Relaxed structures: amorphous Ti63Si24La13 oxide

A learned potential made each cell by melting and quenching, and DFT then relaxed it at 0 K.

A cell of the glass, with its volume free (La4O64Si8Ti21), relaxed in r2SCAN+rVV10:
97
Lattice="10.6111 0 0 0 10.6111 0 0 0 10.6111" pbc="T T T"
O 6.358 0.857 0.127
O 3.621 0.738 0.433
O 3.703 7.098 0.423
La 10.085 1.384 0.498
O 2.149 5.138 0.767
Si 0.796 4.267 1.021
O 1.169 7.58 0.975
O 7.302 8.23 1.037
O 4.808 3.422 1.084
Ti 6.983 10.105 1.129
Ti 3.316 2.618 1.307
Si 2.455 6.669 1.341
O 1.298 2.787 1.453
O 8.831 2.902 1.838
O 5.335 9.842 1.851
Si 3.896 10.555 1.861
La 9.777 7.725 2.125
O 10.586 5.066 2.209
O 2.78 9.449 2.239
O 10.443 10.124 2.163
O 7.905 0.319 2.616
O 8.054 5.795 2.687
O 3.768 1.297 2.794
Ti 9.086 4.198 2.899
O 2.696 6.545 2.95
O 5.386 5.755 3.075
O 3.351 3.742 3.193
O 6.358 2.303 3.638
Ti 9.806 0.174 3.672
O 0.12 1.79 3.719
Si 6.823 6.215 3.678
Si 7.033 0.872 3.937
Ti 3.866 5.33 3.94
Ti 2.52 8.668 3.93
O 6.812 7.798 3.956
Ti 4.595 2.512 4.139
O 9.224 9.054 4.245
O 5.847 10.466 4.308
O 4.125 8.102 4.455
O 0.937 7.857 4.633
O 9.235 3.632 4.692
O 2.567 10.239 4.804
O 8.221 0.83 5.041
Ti 5.71 8.794 5.045
O 4.909 4.065 5.076
O 7.082 5.448 5.101
O 1.264 3.971 5.334
Ti 0.214 2.398 5.413
O 9.626 6.164 5.383
O 10.494 0.214 5.661
O 4.381 1.795 5.817
O 3.492 5.943 5.804
Si 0.119 7.241 5.925
Ti 8.508 4.79 5.969
Ti 8.898 9.633 5.959
O 7.183 9.281 6.303
Ti 3.209 0.293 6.393
O 1.616 1.643 6.622
O 4.61 9.786 6.575
O 7.108 3.02 6.656
Ti 1.958 4.892 6.692
O 5.555 7.572 6.697
Ti 5.264 3.363 6.933
O 9.92 8.34 6.86
O 9.674 2.478 6.969
Si 4.524 6.39 7.034
O 1.134 6.522 6.953
O 3.335 3.761 7.403
O 1.922 9.792 7.376
O 5.473 5.127 7.488
Ti 0.491 0.283 7.555
Ti 7.964 1.689 7.665
O 8.931 4.951 7.786
O 9.086 10.583 7.781
Ti 5.945 9.262 7.884
O 6.483 0.486 8.078
O 1.018 4.039 8.06
O 3.473 1.054 8.288
O 3.61 6.714 8.324
Ti 2.311 2.519 8.485
Ti 9.881 3.692 8.608
O 5.427 2.739 8.74
O 7.288 8.36 8.944
O 0.667 1.592 8.996
O 8.529 2.396 9.195
Ti 9.28 9.133 9.222
O 0.368 9.619 9.331
O 4.813 9.582 9.262
Ti 5.1 1.04 9.425
La 2.621 8.578 9.459
O 2.921 3.057 10.05
La 4.727 5.023 9.984
O 6.758 5.994 10.208
O 9.197 7.458 10.207
Si 7.528 7.358 10.257
O 10.39 4.053 10.385
O 8.651 10.168 10.549

A cell of the glass, with its volume free (La4O64Si8Ti21), relaxed in r2SCAN+rVV10:
97
Lattice="10.6852 0 0 0 10.6852 0 0 0 10.6852" pbc="T T T"
O 4.052 4.282 0.264
O 2.43 0.891 0.523
O 7.129 5.999 0.48
O 6.608 9.326 0.596
Si 2.667 4.923 0.849
Ti 1.422 9.881 0.764
O 1.832 3.523 0.904
Si 8.545 6.437 1.117
O 8.312 2.424 1.219
Si 6.752 2.886 1.446
O 9.44 5.195 1.645
Ti 1.738 1.992 1.847
O 0.362 0.759 1.862
O 5.907 1.584 1.913
O 8.62 10.562 1.9
Ti 5.998 10.392 2.002
O 2.774 5.723 2.22
O 8.329 7.474 2.324
O 1.373 9.064 2.288
O 4.434 9.823 2.325
Ti 9.45 1.486 2.381
O 6.643 4.164 2.42
O 10.592 3.076 2.712
Si 9.944 4.534 3.021
Ti 8.482 9.155 2.983
O 3 1.415 3.052
O 6.87 9.875 3.705
O 0.378 5.437 3.833
La 2.77 9.618 3.939
O 2.638 3.793 4.025
Ti 2.28 5.554 3.993
O 8.696 4.51 4.124
O 9.154 1.443 4.208
Ti 6.648 4.739 4.162
O 5.991 6.455 4.156
O 9.758 9.112 4.194
O 3.452 7.149 4.327
O 5.319 3.512 4.483
Ti 3.542 2.26 4.601
Si 4.915 7.347 4.997
O 4.931 9.014 5.186
O 5.025 1.129 5.268
O 2.343 1.018 5.441
Ti 6.365 10.513 5.596
O 2.288 5.584 5.932
O 8.263 7.149 5.948
O 0.332 7.632 5.94
Ti 9.34 8.532 5.921
Ti 9.063 1.229 5.974
O 8.287 10.163 6.033
La 9.935 5.186 6.126
O 6.801 4.575 6.183
O 7.181 1.595 6.276
Ti 5.781 2.896 6.317
O 3.681 3.218 6.417
O 2.506 9.133 6.356
O 0.975 3.525 6.571
O 5.206 7.038 6.593
Si 2.454 4.217 6.766
O 10.607 0.663 6.92
Ti 2.028 0.34 7.129
O 9.235 2.815 7.114
O 6.017 9.849 7.245
Ti 4.269 9.068 7.296
Ti 6.751 6.213 7.437
Ti 1.241 8.1 7.491
O 3.721 0.066 7.842
O 9.827 8.601 7.877
Ti 0.188 2.522 8.098
O 5.628 2.784 8.07
O 8.524 5.567 8.06
O 1.917 1.79 8.309
O 0.463 6.436 8.296
O 2.966 7.622 8.308
O 2.55 4.62 8.361
O 1.2 9.745 8.371
O 7.323 7.704 8.579
O 5.81 5.387 8.701
Ti 9.041 7.138 8.837
Ti 10.072 10.336 8.992
O 8.198 10.435 8.993
La 7.696 2.156 9.124
Si 1.22 5.239 9.121
O 4.884 8.765 9.126
O 0.135 4.037 9.169
O 10.062 1.472 9.413
Ti 6.537 9.715 9.51
La 3.932 2.074 9.617
O 5.859 0.667 9.746
Si 3.652 7.904 9.8
Ti 5.59 5.343 10.482
O 1.777 5.834 10.503
O 10.496 9.648 10.549
O 6.314 3.395 10.639
O 4.386 6.749 10.629
O 9.399 7.088 10.583
O 2.656 8.821 10.619

A cell of the glass, with its volume free (La4O64Si8Ti21), relaxed in r2SCAN+rVV10:
97
Lattice="10.5273 0 0 0 10.5273 0 0 0 10.5273" pbc="T T T"
Ti 0.208 6.263 0.155
Ti 3.346 6.487 0.214
O 8.231 8.858 0.342
O 4.941 5.484 0.402
O 2.849 10.118 0.505
Ti 9.879 9.374 0.641
O 10.381 4.648 0.81
Si 4.322 9.571 0.888
O 1.778 1.961 1.009
O 4.991 3.166 1.208
O 7.675 3.554 1.235
O 4.038 8.054 1.411
Ti 6.61 2.148 1.475
O 1.963 6.178 1.491
O 10.282 7.301 1.895
O 4.927 0.118 1.994
Ti 5.672 5.054 2.129
O 9.435 9.91 2.402
O 9.921 2.047 2.459
O 7.201 5.938 2.461
O 7.461 1.05 2.672
Si 1.153 6.894 2.711
Ti 1.324 1.888 2.834
Si 9.019 0.837 3.048
La 9.241 4.517 2.989
O 4.351 5.946 2.97
O 1.926 8.111 3.341
La 7.874 8.066 3.323
O 1.212 0.316 3.406
O 5.741 3.632 3.434
Si 4.332 0.461 3.511
O 3.419 1.841 3.486
Ti 4.032 7.711 3.465
O 5.673 8.203 3.612
O 0.974 5.708 3.832
O 3.643 9.656 4.037
O 0.841 3.014 4.3
O 8.119 3.271 4.493
O 5.434 1.005 4.608
Ti 4.636 3.015 4.61
O 9.119 0.625 4.667
O 8.797 6.299 4.825
O 3.368 4.304 4.985
O 9.583 8.684 5.194
O 3.302 7.125 5.292
Ti 2.088 5.528 5.396
La 1.615 9.643 5.373
O 7.011 9.359 5.622
Si 0.735 2.744 5.884
Si 9.597 7.185 5.891
Ti 7.992 2.835 6.121
O 5.8 3.204 6.12
O 0.657 6.882 6.139
Ti 8.598 10.152 6.104
Ti 5.585 10.498 6.33
O 3.71 0.26 6.365
O 1.644 1.562 6.501
O 9.786 2.501 6.505
O 1.148 4.217 6.491
O 7.342 1.071 6.635
O 5.206 6.072 6.934
Ti 3.788 7.255 7.105
O 7.814 4.388 7.252
Ti 5.993 4.529 7.347
O 10.148 10.347 7.262
O 2.524 5.947 7.446
O 5.082 8.805 7.443
O 9.227 7.406 7.479
O 2.189 8.492 7.501
Ti 3.35 1.434 7.802
O 3.367 3.236 7.806
O 5.336 0.939 7.964
Ti 0.923 7.373 8.129
Ti 1.699 4.279 8.399
O 7.703 9.676 8.381
Ti 10.449 1.115 8.506
Ti 7.114 0.78 8.748
O 8.671 1.805 8.72
O 0.306 5.521 8.792
O 1.896 0.724 8.93
O 0.565 2.946 8.866
O 5.922 3.836 9.049
Si 5.421 8.313 8.977
O 6.677 7.324 9.073
O 4.127 7.338 9.172
Ti 8.412 7.844 9.217
La 8.789 4.008 9.614
O 10.377 8.231 9.627
O 1.83 7.063 9.813
O 3.822 1.812 9.864
O 2.833 4.676 9.916
Ti 4.423 3.665 10.085
O 5.322 9.471 10.126
O 10.219 0.313 10.201
O 8.825 6.315 10.167
Si 2.489 1.056 10.441
O 6.758 1.277 10.466

A cell of the glass, with its volume free (La6O67Si8Ti21), relaxed in r2SCAN+rVV10:
102
Lattice="10.8501 0 0 0 10.8501 0 0 0 10.8501" pbc="T T T"
O 2.266 6.961 0.091
Ti 7.792 2.142 0.186
O 4.877 7.271 0.396
O 0.237 5.531 0.461
Si 1.768 1.323 0.58
La 10.137 10.263 0.77
O 8.568 6.43 0.935
Si 4.94 8.786 0.944
O 3.397 9.367 0.921
O 2.099 2.782 1.164
Ti 9.567 4.733 1.156
O 6.435 1.703 1.449
Ti 1.252 6.662 1.588
O 1.53 0.183 1.731
O 9.002 1.665 1.703
O 0.558 8.434 1.871
O 2.249 5.057 2.368
O 5.711 8.684 2.357
Si 1.587 3.559 2.479
O 10.79 3.589 2.474
O 8.317 4.287 2.464
Ti 2.286 9.432 2.547
O 5.256 5.63 2.743
O 2.721 7.549 2.743
O 9.055 9.219 2.921
Si 6.195 1.623 3.013
Ti 9.119 2.741 3.149
O 0.071 6.314 3.112
La 7.309 6.667 3.057
Ti 3.702 6.026 3.356
O 4.695 1.991 3.454
O 6.528 0.095 3.62
Ti 10.482 8.152 3.725
O 3.666 9.907 3.656
O 2.115 2.785 3.791
O 7.257 2.492 3.925
O 1.028 9.727 3.932
Ti 5.391 9.522 4.071
O 9.521 0.907 4.191
Ti 8.457 10.321 4.373
O 9.13 7.028 4.456
Ti 3.71 2.851 4.708
O 3.56 4.748 4.723
O 9.214 3.897 4.833
O 6.85 8.532 4.753
O 4.39 7.033 4.913
Ti 10.559 5.834 5.099
O 0.694 7.344 5.331
Ti 0.388 10.7 5.329
O 7.051 5.461 5.355
O 9.856 9.443 5.358
O 5.462 3.569 5.564
Ti 7.338 3.565 5.59
O 0.679 4.442 5.788
Ti 5.107 5.509 5.826
O 0.577 1.605 5.947
O 5.019 9.801 6.025
O 3.46 1.659 6.092
O 7.668 10.507 6.079
Ti 10.348 3.053 6.207
O 8.446 2.287 6.502
Ti 6.749 8.78 6.686
O 1.338 9.963 6.659
O 9.536 5.739 6.802
La 2.877 7.882 6.752
Ti 4.64 0.566 6.939
O 6.027 7.073 7.021
O 3.888 5.396 7.219
O 8.304 8.019 7.183
O 6.109 1.484 7.361
Ti 7.867 6.153 7.351
Ti 8.132 0.751 7.572
O 7.087 4.354 7.572
O 9.775 0.152 7.919
La 10.489 8.661 7.863
O 10.488 3.071 7.972
O 1.247 7 7.997
O 3.604 10.698 8.208
La 1.311 1.342 8.31
O 6.895 9.978 8.404
O 4.57 3.136 8.513
Si 3.586 4.402 8.517
O 2.102 3.805 8.596
Ti 6.392 3.046 8.695
La 0.208 5.131 8.878
O 8.503 6.197 9.149
O 3.694 8.122 9.086
O 7.773 1.765 9.162
O 1.365 9.787 9.518
O 3.961 5.405 9.73
Ti 3.064 9.926 9.835
Si 6.958 9.782 10.021
Si 3.685 6.91 10.192
O 9.825 8.257 10.177
O 2.948 0.899 10.405
O 6.598 3.451 10.418
Si 8.564 7.263 10.386
O 7.266 8.224 10.389
O 0.391 1.316 10.562
O 5.465 9.891 10.689
O 9.176 3.591 10.761
O 7.979 10.771 10.783

A cell of the glass, with its volume free (La4O66Si8Ti22), relaxed in r2SCAN+rVV10:
100
Lattice="10.7653 0 0 0 10.7653 0 0 0 10.7653" pbc="T T T"
O 0.9 0.079 0.118
Ti 3.651 5.262 0.063
O 9.407 9.41 0.242
O 8.832 1.568 0.279
Si 0.567 4.566 0.319
O 10.401 5.86 0.269
O 2.56 2.162 0.543
O 5.273 8.495 0.598
O 3.649 10.62 0.6
Ti 4.337 2.592 0.935
O 4.794 4.402 1.401
O 8.339 6.615 1.424
O 6.783 0.175 1.538
O 2.927 6.18 1.548
La 0.242 1.825 1.839
O 0.76 4.156 1.863
La 6.17 6.865 1.874
O 2.566 8.612 1.998
Si 3.26 10.061 2.108
La 9.574 8.708 2.401
Si 2.223 7.169 2.614
O 4.661 2.241 2.675
O 2.191 0.196 2.89
O 0.625 7.049 2.886
O 4.667 9.913 2.899
Si 6.234 10.28 2.894
O 7.056 4.024 3.043
La 9.73 5.201 3.108
O 7.203 8.976 3.12
O 10.267 0.002 3.269
O 9.291 2.857 3.392
Ti 5.318 3.816 3.421
O 4.932 5.665 3.606
O 1.289 2.141 4.077
O 6.45 0.517 4.162
O 2.873 7.044 4.186
O 8.39 6.991 4.18
Ti 0.911 0.038 4.369
Ti 7.981 3.093 4.607
O 5.479 7.885 4.625
Si 4.397 6.684 4.749
O 0.989 9.019 4.712
O 3.477 3.689 4.976
O 0.465 5.46 5.096
Ti 7.283 7.967 5.115
Si 2.286 2.609 5.231
O 6.005 3.509 5.196
O 8.829 4.396 5.517
Ti 0.919 7.311 5.46
Si 7.128 0.36 5.615
O 8.036 1.646 5.804
O 7.855 9.665 5.804
O 2.973 1.284 5.913
O 0.186 0.543 6.042
O 4.621 6.032 6.203
O 1.228 3.12 6.444
Ti 4.738 4.148 6.45
Ti 10.505 4.378 6.436
O 10.097 7.61 6.416
O 6.011 0.051 6.815
O 1.988 7.408 6.846
O 3.434 9.655 6.896
O 7.026 7.514 6.961
Ti 4.129 0.508 7.136
O 4.919 2.436 7.471
Ti 0.367 1.373 7.571
O 3.221 4.458 7.551
O 9.904 2.916 7.73
O 0.464 5.177 7.848
Ti 6.972 9.297 7.828
O 5.987 4.663 8.01
Si 9.754 7.8 7.978
Ti 2.17 8.867 8.018
O 8.76 9.087 8.301
Ti 1.815 4.013 8.39
O 1.368 10.581 8.411
Ti 5.848 6.544 8.528
O 5.419 8.43 8.468
O 1.815 2.163 8.729
O 9.115 6.514 8.677
O 9.833 0.775 8.836
O 0.306 8.361 8.8
O 7.378 2.047 8.928
Ti 5.759 3.032 8.95
O 3.99 0.445 8.985
Ti 9.101 2.66 9.45
O 3.057 8.687 9.528
O 6.609 10.216 9.519
O 4.333 6.299 9.586
Ti 10.435 10.004 9.7
O 4.221 3.656 9.915
Ti 2.377 0.804 10.021
O 6.828 6.581 9.993
Ti 4.721 9.433 10.033
O 8.261 4.23 10.108
O 1.914 4.853 10.178
O 10.717 3.25 10.356
Ti 8.636 5.951 10.356
Ti 7.229 0.815 10.666
O 5.784 1.996 10.732

A cell of the glass, with its volume free (La4O64Si8Ti21), relaxed in r2SCAN+rVV10:
97
Lattice="10.693 0 0 0 10.693 0 0 0 10.693" pbc="T T T"
Si 7.859 0.5 0.015
Ti 9.738 3.367 0.32
O 5.931 5.104 0.331
Ti 7.143 6.589 0.333
O 8.976 1.607 0.467
O 4.722 1.785 0.534
O 9.012 7.242 0.485
Ti 3.152 2.55 0.594
O 3.634 4.341 0.67
O 2.227 9.905 0.691
O 2.558 7.394 0.899
O 8.731 4.354 1.307
O 7.089 0.095 1.359
O 0.514 2.928 1.402
Si 1.978 8.675 1.735
O 0.404 8.387 2.024
O 2.598 1.568 2.118
Ti 5.13 4.663 2.169
Ti 9.369 7.659 2.328
O 7.319 7.032 2.387
La 4.78 0.305 2.478
Si 1.077 1.912 2.556
O 5.515 8.946 2.716
O 4.808 6.334 2.752
O 0.21 0.602 2.885
O 9.881 6.105 2.928
O 6.739 4.433 2.971
La 8.528 0.566 3.146
O 4.195 3.396 3.082
Si 5.899 7.492 3.192
O 2.61 9.048 3.166
Ti 8.504 4.822 3.317
O 9.121 8.983 3.59
O 6.562 1.617 3.682
O 9.305 3.159 3.778
O 1.227 2.759 4.005
La 0.663 9.263 4.453
O 4.287 1.141 4.789
Ti 3.566 3.356 4.833
O 5.877 7.468 4.847
Si 10.49 2.828 4.852
O 3.082 4.979 5.046
O 8.492 5.67 4.965
O 10.144 1.319 5.432
Ti 6.194 1.514 5.405
O 6.839 10.334 5.433
O 5.336 3.426 5.726
O 1.706 0.044 6.049
O 10.548 3.883 6.039
Ti 6.239 8.785 6.171
O 4.307 9.415 6.199
Ti 3.531 0.362 6.307
O 7.622 2.366 6.307
La 3.572 6.786 6.332
O 2.826 2.51 6.399
Si 8.252 6.167 6.484
O 1.473 7.799 6.458
O 7.898 7.772 6.648
O 10.118 9.449 6.741
O 6.992 5.258 6.916
Ti 0.051 0.559 7.025
Si 5.821 4.2 7.094
O 5.359 1.104 7.234
O 9.535 5.769 7.505
O 5.299 7.601 7.632
O 4.543 4.984 7.698
O 8.952 0.603 7.844
O 0.51 2.125 7.923
Ti 10.528 4.122 7.857
Ti 0.639 8.431 7.91
Ti 7.828 2.152 8.08
Ti 2.297 2.669 8.106
O 1.624 4.375 8.113
O 6.656 9.559 8.06
O 3.176 0.802 8.153
Ti 8.5 9.469 8.156
O 6.197 3.275 8.415
O 0.983 10.119 8.631
O 9.619 8.055 8.655
O 9.064 3.198 8.8
Ti 5.03 1.411 8.99
Ti 5.223 8.707 9.042
O 3.122 8.564 9.142
O 3.853 3.011 9.246
O 1.015 7.139 9.365
O 7.839 5.978 9.479
O 3.542 6.15 9.537
O 6.904 1.226 9.566
Ti 9.6 6.418 9.599
Ti 4.594 4.723 9.716
Ti 2.479 10.533 9.692
O 4.616 10.416 9.756
O 10.459 4.802 9.9
Si 2.509 7.276 9.987
O 8.486 9.891 9.957
O 2.01 1.615 10.104
O 6.025 7.869 10.431
